Relaxed structures from a DFT study of a Si dangling bond (backed by three Si) near the interface of HfO2/SiO2 on Si(001)

They can include metastable forms and reference structures, such as a clean host or a free molecule. Learned potentials proposed many of the starting structures, and made any amorphous part.

A reaction's end (FH4Hf33O130Si122, net moment 1 μB), relaxed in r2SCAN:
290
Lattice="10.8885 0 0 0 10.8885 0 1.0762 -0.3654 37.9438" pbc="T T T"
O 2.851 2.72 0.123
O 8.278 8.141 0.181
Si 4.033 3.841 0.282
Si 9.462 9.251 0.27
Si 1.601 1.712 0.412
Si 2.032 7.065 0.365
Si 4.123 9.408 0.439
Si 7.191 6.972 0.493
Si 7.468 1.741 0.58
Si 9.093 3.502 0.619
Si 0.246 8.126 1.537
Si 2.822 0.048 1.63
Si 8.478 -0.009 1.719
Si 5.652 2.76 1.657
Si 3.026 5.456 1.706
Si 0.082 2.769 1.799
Si 8.288 5.355 1.772
Si 5.63 8.187 1.754
Si 4.255 1.373 2.989
Si 1.54 4.152 3.044
Si 9.77 6.769 2.978
Si 1.513 9.524 2.997
Si 6.909 4.093 3.15
Si 4.327 6.797 3.127
Si 7.032 9.555 3.057
Si 9.774 1.304 3.168
Si 5.623 0.019 4.385
Si 2.904 2.737 4.37
Si 8.337 2.702 4.426
Si 0.201 5.478 4.429
Si 8.4 8.144 4.366
Si 2.897 8.184 4.383
Si 5.626 5.458 4.531
Si 0.24 10.837 4.481
Si 1.59 1.366 5.783
Si 6.976 1.359 5.777
Si 4.231 4.075 5.799
Si 9.721 4.081 5.768
Si 1.554 6.836 5.776
Si 7.046 6.823 5.801
Si 4.275 9.534 5.76
Si 9.724 9.491 5.787
Si 8.351 -0.012 7.109
Si 5.624 2.724 7.131
Si 11.089 2.721 7.13
Si 2.895 5.466 7.134
Si 5.652 8.182 7.134
Si 2.939 0.013 7.154
Si 8.382 5.439 7.16
Si 11.083 8.154 7.157
Si 4.304 1.373 8.52
Si 9.705 1.352 8.474
Si 1.548 4.109 8.491
Si 6.987 4.075 8.495
Si 4.283 6.802 8.491
Si 9.733 6.802 8.533
Si 1.56 9.522 8.496
Si 7.016 9.54 8.502
Si 11.047 -0.027 9.829
Si 2.945 2.779 9.835
Si 5.683 0.019 9.867
Si 8.335 2.7 9.85
Si 5.639 5.44 9.861
Si 11.086 5.439 9.885
Si 2.941 8.175 9.856
Si 8.357 8.171 9.877
Si 1.553 1.374 11.074
Si 9.672 4.078 11.196
Si 1.575 6.816 11.22
Si 6.979 6.811 11.225
Si 4.343 9.531 11.199
Si 7.017 1.353 11.289
Si 4.307 4.099 11.274
Si 9.697 9.531 11.269
Si 2.958 0.081 12.407
Si 11.052 2.651 12.433
Si 2.956 5.51 12.607
Si 8.33 5.456 12.579
Si 5.671 8.178 12.634
Si 11.101 8.17 12.583
Si 8.321 -0.043 12.7
Si 5.668 2.724 12.661
Si 1.52 4.036 13.713
Si 1.66 9.604 13.755
Si 4.271 1.307 13.937
Si 9.779 1.321 13.932
Si 9.725 6.811 13.938
Si 7.005 4.116 14.035
Si 4.245 6.915 14.052
Si 6.993 9.478 14.161
Si 2.616 2.515 15.07
Si 10.932 5.179 15.077
Si 0.551 0.183 15.174
Si 8.723 2.966 15.192
Si 3.271 8.768 15.229
Si 5.086 10.396 15.249
Si 5.842 5.764 15.316
Si 8.233 7.843 15.465
O 1.56 1.39 15.624
O 9.839 4.08 15.688
O 7.053 6.761 15.777
H 0.836 5.806 16.159
O 3.051 3.337 16.406
O 8.172 2.187 16.522
O 11.192 10.248 16.577
H 5.359 -0.059 16.65
O 5.1 5.412 16.725
O 2.483 8.648 16.698
O 8.904 8.101 16.954
Si 1.278 9.361 17.545
O 6.471 3.559 17.897
Si 7.854 2.724 18.013
Si 2.586 3.386 17.954
O 10.022 5.917 17.989
O 1.062 3.979 18.08
Si 5.305 4.655 18.127
Si 9.779 7.507 18.195
O 11.218 8.246 18.237
O 9.219 3.476 18.511
O 2.679 1.899 18.561
O 3.82 4.214 18.643
Si 10.496 4.5 18.644
O 1.959 10.261 18.706
O 7.44 1.512 18.974
O 5.939 5.583 19.297
Si 2.068 0.769 19.523
O 8.998 7.745 19.629
O 0.569 1.296 19.89
O 6.67 10.08 19.985
O 10.724 4.758 20.216
Si 7.534 0.555 20.256
O 9.131 0.27 20.437
Si 6.386 5.199 20.807
O 2.934 0.598 20.873
Si 10.392 1.048 21.052
O 7.832 4.544 21.081
Si 9.199 8.002 21.221
Hf 6.001 8.81 21.313
O 5.287 4.164 21.441
O 6.383 6.672 21.511
O 7.082 1.221 21.649
O 10.369 8.965 21.581
O 3.257 5.77 21.663
Hf 9.721 4.479 21.824
O 10.033 2.431 21.899
O 4.149 8.245 21.884
O 9.326 6.593 22.079
O 7.86 8.582 22.054
O 2.85 3.157 22.17
Si 3.891 4.377 22.193
O 1.55 7.707 22.15
O 11.046 0.294 22.334
Si 3.015 7.197 22.369
O 5.394 10.29 22.575
Hf 3.149 1.047 22.784
O 11.294 4.828 23.144
Hf 0.693 9.246 23.12
Hf 7.586 6.649 23.33
O 2.585 9.968 23.286
Hf 6.58 0.863 23.533
O 4.905 1.972 23.58
O 1.591 1.826 23.734
O 6.473 5.021 23.819
O 3.843 4.613 23.851
Hf 10.437 1.554 23.953
O 8.411 1.996 24.005
O 8.862 4.878 23.951
O 3.348 7.22 24.045
O 5.883 7.629 24.038
Hf 4.44 9.207 24.122
Hf 1.847 3.84 24.17
Hf 10.433 6.045 24.731
O 11.463 7.841 24.657
O 10.636 10.615 24.729
O 8.733 7.465 24.786
O 6.223 10.16 24.888
Hf 7.507 3.62 25.011
Hf 5.043 5.937 24.982
O 3.719 0.349 25.052
O 11 3.088 25.256
O 6.583 1.685 25.543
O 1.382 5.493 25.465
Hf 4.544 2.214 25.715
O 2.718 3.023 25.897
O 5.591 4.025 25.931
Hf 2.158 7.331 26.005
O 3.717 8.786 26.026
O 6.704 6.286 26.324
O 3.762 6.038 26.504
O 8.608 9.781 26.52
O 9.794 6.008 26.608
Hf 6.824 -0.228 26.75
O 1.458 0.79 26.844
Hf 8.304 7.598 26.779
Hf 10.526 10.436 26.784
O 7.999 3.77 26.904
O 1.282 9.133 26.864
Hf 3.024 10.489 26.897
O 9.926 1.467 27.029
Hf 0.941 2.729 27.153
O 4.693 0.906 27.346
O 6.497 8.832 27.548
Hf 6.514 4.929 27.891
O 9.977 7.954 28.021
O 1.946 6.916 28.066
O 7.269 1.148 28.186
O 10.39 3.928 28.206
O 2.242 3.804 28.314
Hf 8.879 2.506 28.375
O 4.909 3.687 28.456
Hf 3.384 5.484 28.485
O 8.028 6.181 28.551
Hf 9.96 5.867 28.749
O 5.227 6.408 28.844
O 2.773 9.737 28.86
O 10.622 10.345 28.868
Hf 0.838 8.525 28.971
Hf 5.602 1.893 29.202
O 0.921 1.882 29.341
O 7.304 3.482 29.403
Hf 5.774 8.347 29.376
O 5.413 10.507 29.653
O 3.728 1.526 29.885
O 11.073 6.948 30.114
Hf 2.354 2.983 30.195
O 9.277 1.886 30.269
O 2.901 5.13 30.37
O 7.391 8.223 30.356
Hf 3.604 10.389 30.509
Hf 10.898 0.502 30.579
O 9.547 4.663 30.769
O 4.409 8.494 30.872
O 0.924 9.374 30.879
O 5.858 2.504 31.237
Hf 7.933 3.255 31.392
O 1.943 0.877 31.588
O 1.067 3.698 31.664
Si 7.72 8.425 31.925
Si 10.586 4.504 31.989
O 3.518 3.401 32.051
O 7.074 4.937 32.07
Hf 11.173 7.874 32.125
O 2.405 7.228 32.238
O 9.181 7.868 32.197
O 9.888 0.102 32.277
O 7.466 9.973 32.295
Hf 2.527 5.201 32.441
Si 4.836 2.611 32.511
O 7.822 1.724 32.631
O 11.249 5.826 32.632
O 6.51 7.607 32.74
O 3.203 9.858 32.68
Si 8.414 0.26 32.92
O 4.251 1.132 32.878
O 4.732 5.968 32.927
Hf 4.073 7.979 32.915
Si 2.736 0.495 32.982
O 9.789 3.594 33.105
Si 6.382 5.954 33.082
O 5.435 3.322 33.849
O 11.226 8.71 33.932
O 1.897 0.811 34.289
O 2.489 5.223 34.407
O 8.257 0.063 34.54
O 7.189 5.852 34.495
Si 9.977 3.431 34.771
O 3.432 7.681 34.787
O 11.498 2.895 35.159
O 9.282 7.447 35.241
O 3.477 2.54 35.327
O 8.775 2.497 35.269
O 9.619 4.904 35.319
Si 5.106 2.793 35.377
Si 2.523 6.484 35.406
Si 10.762 8.142 35.353
O 6.185 1.559 35.508
Si 1.952 1.948 35.46
Si 8.471 6.059 35.484
Si 7.796 1.228 35.565
O 11.849 6.953 35.706
O 5.44 3.794 36.62
O 10.833 9.191 36.61
H 11.42 6.031 36.82
O 1.891 1.203 36.896
O 2.946 5.942 36.868
O 7.828 6.02 36.969
O 8.121 0.748 37.062
H 5.854 9.625 37.18
F 11.204 5.53 37.622
O 4.118 7.914 37.891

A reaction's end (FH4Hf33O130Si122, net moment 1 μB), relaxed in r2SCAN:
290
Lattice="10.8885 0 0 0 10.8885 0 1.0762 -0.3654 37.9438" pbc="T T T"
O 2.862 2.732 0.11
O 8.322 8.115 0.164
Si 9.479 9.253 0.238
Si 4.035 3.859 0.259
Si 2.047 7.069 0.35
Si 1.612 1.732 0.413
Si 4.137 9.437 0.445
Si 9.682 4.09 0.509
Si 7.189 6.999 0.488
Si 7.272 1.534 0.581
Si 0.261 8.141 1.517
Si 2.836 0.074 1.632
Si 5.634 2.763 1.64
Si 3.045 5.469 1.701
Si 8.488 10.852 1.711
Si 8.315 5.438 1.796
Si 5.647 8.215 1.756
Si 0.154 2.783 1.862
Si 4.254 1.395 3.009
Si 9.793 6.828 3.009
Si 1.532 9.533 2.985
Si 9.761 1.322 3.143
Si 6.961 4.07 3.101
Si 1.604 4.165 3.087
Si 4.356 6.804 3.118
Si 7.055 9.552 3.08
Si 5.64 0.034 4.383
Si 8.357 2.708 4.429
Si 2.94 2.753 4.417
Si 0.227 5.497 4.431
Si 2.92 8.191 4.376
Si 8.423 8.17 4.407
Si 0.249 -0.028 4.455
Si 5.678 5.453 4.493
Si 1.597 1.374 5.787
Si 6.991 1.37 5.781
Si 4.284 4.097 5.805
Si 9.744 4.095 5.766
Si 7.067 6.819 5.803
Si 1.578 6.852 5.779
Si 4.293 9.544 5.757
Si 9.752 9.525 5.798
Si 8.371 0.009 7.118
Si 0.214 2.732 7.133
Si 5.653 2.737 7.143
Si 2.927 5.482 7.13
Si 5.669 8.186 7.129
Si 2.953 0.019 7.152
Si 8.403 5.444 7.165
Si 0.219 8.173 7.159
Si 4.319 1.383 8.517
Si 9.721 1.37 8.486
Si 1.573 4.12 8.484
Si 7.012 4.083 8.508
Si 4.303 6.816 8.497
Si 9.754 6.815 8.53
Si 1.581 9.533 8.504
Si 7.034 9.547 8.497
Si 11.064 -0.016 9.833
Si 2.962 2.788 9.834
Si 5.699 0.026 9.864
Si 8.354 2.71 9.865
Si 5.657 5.45 9.865
Si 11.108 5.449 9.88
Si 2.959 8.185 9.863
Si 8.375 8.18 9.876
Si 1.57 1.385 11.077
Si 9.694 4.091 11.199
Si 1.591 6.823 11.221
Si 6.997 6.821 11.227
Si 4.361 9.542 11.203
Si 7.03 1.358 11.292
Si 4.324 4.107 11.275
Si 9.712 9.539 11.27
Si 2.974 0.091 12.409
Si 11.069 2.661 12.437
Si 2.97 5.517 12.609
Si 8.348 5.466 12.582
Si 5.687 8.187 12.637
Si 11.116 8.176 12.585
Si 8.334 -0.038 12.702
Si 5.681 2.73 12.664
Si 1.535 4.044 13.718
Si 1.675 9.611 13.753
Si 4.285 1.315 13.943
Si 9.791 1.328 13.931
Si 9.74 6.819 13.943
Si 7.019 4.123 14.034
Si 4.258 6.923 14.052
Si 7.006 9.485 14.165
Si 2.627 2.519 15.075
Si 10.944 5.184 15.083
Si 0.561 0.186 15.172
Si 8.733 2.97 15.194
Si 3.282 8.775 15.231
Si 5.853 5.768 15.317
Si 5.098 10.402 15.253
Si 8.243 7.849 15.469
O 1.571 1.392 15.622
O 9.85 4.084 15.688
O 7.064 6.765 15.775
H 0.848 5.809 16.166
O 3.054 3.34 16.412
O 8.18 2.188 16.52
O 11.198 10.246 16.57
H 5.372 -0.054 16.654
O 5.105 5.415 16.723
O 2.489 8.649 16.695
O 8.911 8.107 16.956
Si 1.283 9.362 17.543
O 6.469 3.557 17.885
Si 7.853 2.724 18.013
Si 2.586 3.389 17.96
O 10.025 5.919 17.986
O 1.061 3.982 18.082
Si 5.307 4.655 18.125
Si 9.784 7.509 18.198
O 11.223 8.248 18.235
O 9.216 3.479 18.508
O 2.677 1.904 18.568
O 3.821 4.219 18.642
Si 10.494 4.503 18.647
O 1.964 10.265 18.7
O 7.436 1.512 18.972
O 5.944 5.579 19.294
Si 2.066 0.769 19.526
O 8.998 7.745 19.628
O 0.564 1.29 19.889
O 6.663 10.078 19.982
O 10.719 4.76 20.218
Si 7.528 0.553 20.255
O 9.126 0.268 20.433
Si 6.381 5.195 20.808
O 2.93 0.593 20.875
Si 10.386 1.044 21.052
O 7.825 4.538 21.081
Si 9.191 7.999 21.223
Hf 5.993 8.809 21.313
O 5.278 4.162 21.437
O 6.377 6.669 21.509
O 7.075 1.217 21.648
O 10.362 8.963 21.58
O 3.247 5.765 21.66
Hf 9.713 4.475 21.827
O 10.026 2.428 21.896
O 4.14 8.239 21.877
O 9.317 6.59 22.078
O 1.542 7.703 22.147
O 7.852 8.58 22.052
O 2.842 3.151 22.167
Si 3.881 4.373 22.191
O 11.038 0.29 22.333
Si 3.006 7.192 22.366
O 5.384 10.287 22.573
Hf 3.142 1.043 22.788
O 11.286 4.823 23.144
Hf 0.686 9.241 23.12
Hf 7.576 6.646 23.331
O 2.577 9.962 23.284
Hf 6.571 0.858 23.534
O 4.896 1.969 23.58
O 1.582 1.821 23.733
O 3.833 4.609 23.849
O 6.463 5.018 23.816
O 8.853 4.873 23.948
Hf 10.427 1.547 23.955
O 8.401 1.991 24.003
O 3.339 7.215 24.041
O 5.873 7.626 24.036
Hf 4.43 9.202 24.122
Hf 1.838 3.835 24.172
Hf 10.423 6.039 24.732
O 11.455 7.834 24.655
O 10.626 10.608 24.728
O 8.724 7.459 24.787
O 6.213 10.155 24.886
O 3.709 0.345 25.049
Hf 7.496 3.615 25.008
Hf 5.032 5.933 24.98
O 10.99 3.081 25.256
O 6.573 1.679 25.543
O 1.373 5.487 25.465
Hf 4.534 2.209 25.718
O 2.708 3.017 25.897
O 5.58 4.019 25.925
Hf 2.148 7.323 26.006
O 3.707 8.78 26.025
O 6.692 6.279 26.32
O 3.751 6.03 26.503
O 8.596 9.773 26.52
O 9.785 6 26.608
Hf 6.813 -0.237 26.75
O 1.445 0.782 26.843
Hf 8.291 7.59 26.781
Hf 10.514 10.427 26.784
O 7.987 3.761 26.901
O 1.27 9.125 26.862
Hf 3.01 10.482 26.896
O 9.913 1.459 27.027
Hf 0.927 2.72 27.155
O 4.678 0.897 27.346
O 6.482 8.823 27.543
Hf 6.5 4.919 27.885
O 9.963 7.946 28.021
O 1.936 6.908 28.065
O 7.253 1.139 28.185
O 10.376 3.918 28.206
O 2.228 3.792 28.316
Hf 8.864 2.497 28.374
O 4.894 3.674 28.445
Hf 3.367 5.471 28.488
O 8.016 6.169 28.544
Hf 9.947 5.858 28.75
O 5.212 6.393 28.839
O 2.759 9.73 28.855
O 10.608 10.337 28.866
Hf 0.825 8.515 28.972
Hf 5.583 1.882 29.2
O 0.906 1.873 29.343
O 7.288 3.476 29.398
Hf 5.747 8.333 29.369
O 5.396 10.501 29.651
O 3.709 1.52 29.889
O 11.061 6.938 30.11
Hf 2.333 2.978 30.204
O 9.261 1.879 30.267
O 7.361 8.18 30.344
O 2.883 5.116 30.372
Hf 3.589 10.378 30.509
Hf 10.885 0.492 30.578
O 9.528 4.655 30.771
O 4.388 8.483 30.864
O 0.913 9.368 30.877
O 5.837 2.506 31.232
Hf 7.913 3.252 31.386
O 1.925 0.873 31.6
O 1.041 3.689 31.675
Si 7.7 8.408 31.907
Si 10.562 4.499 31.996
O 3.492 3.393 32.059
O 7.063 4.933 32.072
Hf 11.158 7.87 32.131
O 2.388 7.217 32.237
O 9.164 7.863 32.181
O 7.443 9.965 32.236
O 9.867 0.092 32.269
Si 4.816 2.608 32.505
Hf 2.502 5.194 32.458
O 7.8 1.715 32.621
O 11.223 5.821 32.638
O 6.501 7.601 32.747
O 3.196 9.851 32.675
Si 8.383 0.243 32.887
O 4.24 1.128 32.882
O 4.723 5.957 32.93
Hf 4.056 7.965 32.922
Si 2.728 0.484 32.987
O 9.753 3.596 33.114
Si 6.371 5.948 33.088
O 5.422 3.325 33.839
O 11.195 8.704 33.926
O 1.907 0.785 34.31
O 2.457 5.226 34.415
O 8.199 0.018 34.5
O 7.185 5.838 34.501
Si 9.949 3.399 34.773
O 3.425 7.668 34.777
O 11.477 2.867 35.13
O 9.288 7.418 35.24
O 8.771 2.426 35.274
O 3.461 2.548 35.326
Si 5.088 2.797 35.361
O 9.582 4.85 35.373
Si 2.488 6.488 35.425
Si 10.772 8.118 35.361
Si 7.753 1.179 35.53
O 6.152 1.55 35.491
Si 1.938 1.947 35.455
Si 8.467 6.043 35.491
O 11.87 6.997 35.749
O 5.445 3.798 36.601
O 10.805 9.22 36.589
O 1.867 1.244 36.916
O 3.032 5.961 36.853
O 8.031 0.625 37.018
O 7.814 6.026 36.981
H 5.858 9.637 37.175
H 10.044 2.904 37.445
F 11.764 4.679 37.624
O 4.119 7.947 37.932

A reaction's end (FH3Hf33O130Si122), relaxed in r2SCAN:
289
Lattice="10.8885 0 0 0 10.8885 0 1.0762 -0.3654 37.9438" pbc="T T T"
O 2.843 2.741 0.131
O 8.32 8.112 0.185
Si 9.462 9.271 0.248
Si 4.028 3.86 0.27
Si 1.574 1.75 0.39
Si 2 7.051 0.359
Si 4.097 9.397 0.405
Si 7.205 6.967 0.468
Si 7.505 1.8 0.567
Si 9.18 3.594 0.686
Si 0.24 8.15 1.531
Si 2.813 0.063 1.593
Si 5.663 2.779 1.642
Si 8.479 0.017 1.705
Si 3.027 5.468 1.707
Si 5.632 8.194 1.717
Si 8.293 5.412 1.826
Si 0.116 2.759 1.88
Si 4.261 1.379 2.966
Si 9.788 6.81 3.005
Si 1.528 9.535 2.986
Si 7.031 9.568 3.034
Si 1.573 4.165 3.076
Si 4.345 6.806 3.114
Si 9.775 1.286 3.196
Si 6.917 4.093 3.159
Si 5.624 0.025 4.371
Si 2.933 2.741 4.379
Si 8.346 2.703 4.442
Si 0.215 5.493 4.439
Si 2.914 8.192 4.374
Si 8.402 8.175 4.371
Si 5.642 5.469 4.53
Si 0.257 10.834 4.492
Si 1.605 1.375 5.786
Si 6.975 1.36 5.779
Si 4.252 4.085 5.804
Si 9.732 4.093 5.773
Si 7.057 6.838 5.801
Si 1.57 6.85 5.779
Si 4.283 9.544 5.757
Si 9.733 9.503 5.799
Si 8.358 0 7.116
Si 0.211 2.73 7.131
Si 5.636 2.731 7.139
Si 2.908 5.475 7.135
Si 5.659 8.192 7.135
Si 2.949 0.019 7.157
Si 8.391 5.451 7.162
Si 0.204 8.161 7.163
Si 4.312 1.381 8.524
Si 9.714 1.364 8.478
Si 1.559 4.117 8.493
Si 6.998 4.083 8.499
Si 4.293 6.811 8.494
Si 9.743 6.809 8.538
Si 1.568 9.531 8.5
Si 7.025 9.547 8.505
Si 11.054 -0.019 9.832
Si 2.953 2.786 9.839
Si 5.691 0.026 9.871
Si 8.346 2.709 9.856
Si 5.647 5.447 9.865
Si 11.096 5.444 9.888
Si 2.949 8.182 9.86
Si 8.366 8.177 9.881
Si 1.56 1.382 11.078
Si 9.681 4.086 11.201
Si 1.583 6.822 11.223
Si 6.987 6.816 11.229
Si 4.351 9.538 11.202
Si 7.025 1.36 11.292
Si 4.315 4.106 11.277
Si 9.704 9.537 11.272
Si 2.964 0.087 12.41
Si 11.059 2.657 12.439
Si 2.962 5.516 12.611
Si 8.337 5.462 12.584
Si 5.678 8.184 12.637
Si 11.107 8.175 12.586
Si 8.327 -0.038 12.703
Si 5.675 2.73 12.665
Si 1.527 4.042 13.718
Si 1.666 9.609 13.756
Si 4.277 1.313 13.941
Si 9.784 1.325 13.935
Si 9.731 6.816 13.942
Si 7.01 4.121 14.04
Si 4.251 6.921 14.054
Si 6.999 9.484 14.164
Si 2.621 2.519 15.075
Si 10.937 5.183 15.084
Si 0.556 0.185 15.176
Si 8.727 2.967 15.198
Si 3.275 8.773 15.232
Si 5.845 5.768 15.32
Si 5.091 10.401 15.252
Si 8.238 7.848 15.47
O 1.565 1.393 15.622
O 9.844 4.083 15.689
O 7.056 6.767 15.776
H 0.843 5.811 16.163
O 3.052 3.34 16.41
O 8.178 2.186 16.525
O 11.195 10.248 16.575
H 5.366 -0.054 16.653
O 5.098 5.418 16.726
O 2.485 8.65 16.698
O 8.908 8.106 16.956
Si 1.28 9.363 17.548
O 6.471 3.564 17.882
Si 7.852 2.727 18.017
Si 2.586 3.388 17.96
O 10.024 5.918 17.986
O 1.062 3.982 18.08
Si 5.306 4.658 18.128
Si 9.781 7.509 18.199
O 11.221 8.247 18.236
O 9.218 3.479 18.51
O 2.678 1.901 18.564
O 3.821 4.216 18.643
Si 10.496 4.503 18.649
O 1.962 10.265 18.704
O 7.43 1.52 18.98
O 5.943 5.583 19.295
Si 2.069 0.77 19.528
O 8.997 7.747 19.628
O 0.569 1.295 19.891
O 6.665 10.083 19.985
O 10.723 4.762 20.218
Si 7.53 0.557 20.259
O 9.129 0.274 20.428
Si 6.387 5.2 20.808
O 2.936 0.596 20.875
Si 10.389 1.048 21.053
O 7.831 4.543 21.078
Si 9.197 8.003 21.222
Hf 5.998 8.814 21.318
O 5.285 4.166 21.437
O 6.384 6.674 21.508
O 10.369 8.966 21.576
O 7.083 1.218 21.655
O 3.254 5.77 21.66
Hf 9.718 4.478 21.828
O 10.029 2.432 21.896
O 4.144 8.244 21.874
O 9.323 6.594 22.077
O 1.547 7.706 22.148
O 7.859 8.585 22.054
O 2.852 3.154 22.168
Si 3.889 4.377 22.192
O 11.038 0.292 22.334
Si 3.012 7.197 22.366
O 5.387 10.293 22.578
Hf 3.152 1.046 22.789
O 11.293 4.826 23.142
Hf 0.691 9.245 23.12
Hf 7.583 6.651 23.331
O 2.582 9.967 23.285
Hf 6.579 0.86 23.541
O 4.905 1.972 23.585
O 1.59 1.823 23.73
O 3.839 4.614 23.848
O 6.47 5.022 23.814
O 8.861 4.878 23.946
Hf 10.434 1.55 23.956
O 8.409 1.995 24.006
O 3.346 7.221 24.042
O 5.879 7.631 24.033
Hf 4.435 9.207 24.126
Hf 1.846 3.838 24.17
Hf 10.431 6.045 24.73
O 11.463 7.84 24.656
O 10.634 10.612 24.73
O 8.732 7.467 24.783
O 6.22 10.157 24.892
Hf 7.504 3.62 25.008
Hf 5.04 5.936 24.979
O 3.717 0.347 25.053
O 11 3.084 25.254
O 6.582 1.682 25.547
O 1.38 5.491 25.463
Hf 4.543 2.21 25.722
O 2.718 3.021 25.895
O 5.588 4.023 25.924
Hf 2.156 7.327 26.006
O 3.716 8.782 26.028
O 6.702 6.281 26.314
O 3.76 6.034 26.503
O 8.602 9.782 26.519
O 9.789 6.005 26.602
Hf 6.817 -0.236 26.758
O 1.455 0.784 26.841
Hf 8.298 7.598 26.778
Hf 10.521 10.43 26.786
O 7.998 3.767 26.9
O 1.28 9.129 26.864
Hf 3.019 10.483 26.901
O 9.925 1.463 27.029
Hf 0.939 2.724 27.152
O 4.693 0.896 27.349
O 6.497 8.82 27.55
Hf 6.51 4.923 27.884
O 9.973 7.956 28.013
O 1.946 6.913 28.067
O 7.269 1.142 28.189
O 10.392 3.922 28.193
O 2.242 3.801 28.313
Hf 8.878 2.506 28.375
O 4.906 3.671 28.442
Hf 3.379 5.482 28.489
O 8.021 6.186 28.539
Hf 9.953 5.863 28.744
O 5.228 6.392 28.84
O 2.766 9.732 28.863
O 10.62 10.344 28.869
Hf 0.832 8.522 28.972
Hf 5.602 1.891 29.199
O 0.93 1.872 29.34
O 7.299 3.479 29.398
Hf 5.773 8.33 29.383
O 5.415 10.485 29.651
O 3.734 1.511 29.893
O 11.067 6.944 30.106
Hf 2.362 2.975 30.192
O 9.281 1.891 30.269
O 2.917 5.117 30.377
O 7.389 8.218 30.364
Hf 3.614 10.366 30.512
Hf 10.902 0.498 30.582
O 9.532 4.683 30.71
O 4.401 8.466 30.872
O 0.912 9.367 30.882
O 5.848 2.519 31.23
Hf 7.93 3.25 31.394
O 1.945 0.862 31.605
O 1.05 3.698 31.626
Si 10.57 4.51 31.927
Si 7.709 8.408 31.937
O 3.493 3.379 32.072
O 7.078 4.934 32.077
Hf 11.16 7.87 32.133
O 2.387 7.213 32.249
O 9.167 7.839 32.203
O 9.877 0.1 32.268
O 7.461 9.952 32.322
Si 4.829 2.604 32.506
Hf 2.503 5.185 32.452
O 7.795 1.707 32.62
O 11.229 5.813 32.607
O 6.49 7.594 32.741
O 3.22 9.836 32.678
Si 8.407 0.253 32.918
O 4.267 1.116 32.873
O 4.718 5.942 32.933
Hf 4.052 7.949 32.944
Si 2.755 0.47 32.986
O 9.741 3.582 33.011
Si 6.367 5.942 33.086
O 5.441 3.321 33.838
O 11.19 8.726 33.922
O 1.956 0.74 34.327
O 2.429 5.208 34.415
O 8.275 0.084 34.545
O 7.161 5.861 34.509
Si 9.994 3.45 34.68
O 3.409 7.624 34.805
O 11.524 2.867 34.93
O 8.804 2.535 35.25
O 9.636 4.945 35.167
O 9.244 7.488 35.241
O 3.488 2.539 35.315
Si 1.95 1.964 35.406
Si 5.113 2.804 35.365
Si 8.487 6.067 35.441
Si 2.433 6.462 35.432
Si 10.746 8.149 35.354
Si 7.826 1.267 35.55
O 6.211 1.589 35.519
O 11.815 6.993 35.726
O 5.428 3.811 36.612
O 10.8 9.232 36.598
O 1.825 1.317 36.892
O 2.865 5.896 36.897
O 7.902 5.959 36.957
O 8.175 0.805 37.051
H 5.822 9.603 37.138
F 10.811 3.728 37.197
O 4.091 7.894 37.876
